Relaxed structures: P63/mmc Zr(0001) on Fm-3m Li2Se(111)

7 cells of Zr(0001) on 4 of Li2Se(111), with [41-50] along [10-1]; the film is strained by −1.7% and −1.7% in the plane and +1.1% along its normal. The learned potential PET-MAD placed the film on the substrate, for up to three pairs of terminations. DFT then relaxed up to 6 Å on each side of the interface, with the rest of the substrate held and the rest of the film rigid, and the same atoms of each slab alone.

The interface (Li48Se24Zr35), relaxed in r2SCAN+rVV10:
107
Lattice="8.4201 0 0 -4.2101 7.292 0 0 0 44.8" pbc="T T F"
Li 0.002 0.001 6.802
Li 4.212 0.001 6.802
Li -2.103 3.648 6.802
Li 2.107 3.648 6.802
Se 2.106 1.215 7.476
Se 6.316 1.215 7.476
Se 0.001 4.861 7.476
Se 4.211 4.861 7.476
Li 0.004 2.435 8.372
Li 4.214 2.435 8.372
Li -2.101 6.081 8.372
Li 2.109 6.081 8.372
Li 2.104 1.214 10.064
Li 6.314 1.214 10.064
Li -0.001 4.86 10.064
Li 4.209 4.86 10.064
Se -0.003 2.43 10.935
Se 4.207 2.43 10.935
Se -2.108 6.076 10.935
Se 2.102 6.076 10.935
Li 0 0 11.777
Li 4.21 0 11.777
Li -2.105 3.646 11.777
Li 2.105 3.646 11.777
Li 0 2.431 13.496
Li 4.21 2.431 13.496
Li -2.105 6.077 13.496
Li 2.105 6.077 13.496
Se 0 0 14.355
Se 4.21 0 14.355
Se -2.105 3.646 14.355
Se 2.105 3.646 14.355
Li 2.105 1.215 15.214
Li 6.315 1.215 15.214
Li 0 4.861 15.214
Li 4.21 4.861 15.214
Li 0 0 16.933
Li 4.21 0 16.933
Li -2.105 3.646 16.933
Li 2.105 3.646 16.933
Se 2.105 1.215 17.792
Se 6.315 1.215 17.792
Se 0 4.861 17.792
Se 4.21 4.861 17.792
Li 0 2.431 18.652
Li 4.21 2.431 18.652
Li -2.105 6.077 18.652
Li 2.105 6.077 18.652
Li 2.105 1.215 20.371
Li 6.315 1.215 20.371
Li 0 4.861 20.371
Li 4.21 4.861 20.371
Se 0.008 2.43 21.245
Se 4.201 2.443 21.244
Se -2.107 6.076 21.2
Se 2.095 6.066 21.242
Li 4.191 0.006 22.062
Li 2.097 3.647 22.135
Li -2.099 3.657 22.072
Li 4.21 7.278 22.066
Li -0.035 2.404 23.825
Li 4.233 2.431 23.818
Li -2.118 6.072 23.76
Li 2.088 6.104 23.816
Se 4.167 0.028 24.621
Se -2.083 3.659 24.643
Se 4.194 7.25 24.626
Se 2.088 3.652 24.888
Li 2.049 1.18 25.233
Li -0.03 4.916 25.235
Li 4.245 4.846 25.252
Li 6.299 1.214 25.519
Zr -3.796 6.716 27.523
Zr -0.679 7.246 27.489
Zr -1.78 4.304 27.565
Zr 0.949 2.242 27.834
Zr 3.95 3.232 27.82
Zr 1.558 5.436 27.776
Zr 6.363 1.236 28.291
Zr 0.253 3.996 30.123
Zr 3.32 5.127 30.142
Zr 2.777 1.897 30.207
Zr -2.114 6.127 30.229
Zr -0.209 0.871 30.448
Zr 5.686 3.082 30.441
Zr 0.844 7.072 30.413
Zr 3.292 0.184 32.962
Zr 6.3 1.225 32.962
Zr 0.887 2.267 32.962
Zr 3.894 3.309 32.962
Zr -1.519 4.35 32.962
Zr 1.488 5.392 32.962
Zr 4.495 6.434 32.962
Zr -0.316 0.875 35.585
Zr 2.691 1.917 35.585
Zr 5.699 2.959 35.585
Zr 0.286 4.001 35.585
Zr 3.293 5.042 35.585
Zr -2.12 6.084 35.585
Zr 0.887 7.126 35.585
Zr 3.299 0.175 38.037
Zr 6.307 1.217 38.037
Zr 0.894 2.258 38.037
Zr 3.901 3.3 38.037
Zr -1.512 4.342 38.037
Zr 1.495 5.383 38.037
Zr 4.502 6.425 38.037

The strained slab of P63/mmc Zr(0001) alone (Zr35), relaxed in r2SCAN+rVV10:
35
Lattice="8.4201 0 0 -4.2101 7.292 0 0 0 24" pbc="T T F"
Zr 3.32 0.193 6.899
Zr 6.326 1.237 6.898
Zr 0.915 2.276 6.899
Zr 3.92 3.319 6.9
Zr -1.493 4.36 6.9
Zr 1.516 5.404 6.899
Zr 4.523 6.443 6.899
Zr -0.305 0.86 9.344
Zr 2.703 1.901 9.345
Zr 5.71 2.942 9.345
Zr 0.298 3.985 9.345
Zr 3.305 5.026 9.345
Zr -2.108 6.068 9.345
Zr 0.899 7.11 9.344
Zr 3.315 0.197 12.002
Zr 6.322 1.238 12.002
Zr 0.909 2.28 12.002
Zr 3.916 3.322 12.002
Zr -1.497 4.364 12.002
Zr 1.511 5.405 12.002
Zr 4.518 6.447 12.002
Zr -0.293 0.889 14.624
Zr 2.714 1.93 14.624
Zr 5.721 2.972 14.624
Zr 0.308 4.014 14.624
Zr 3.315 5.056 14.624
Zr -2.098 6.097 14.624
Zr 0.91 7.139 14.624
Zr 3.322 0.188 17.076
Zr 6.329 1.23 17.076
Zr 0.916 2.271 17.076
Zr 3.923 3.313 17.076
Zr -1.49 4.355 17.076
Zr 1.518 5.397 17.076
Zr 4.525 6.438 17.076
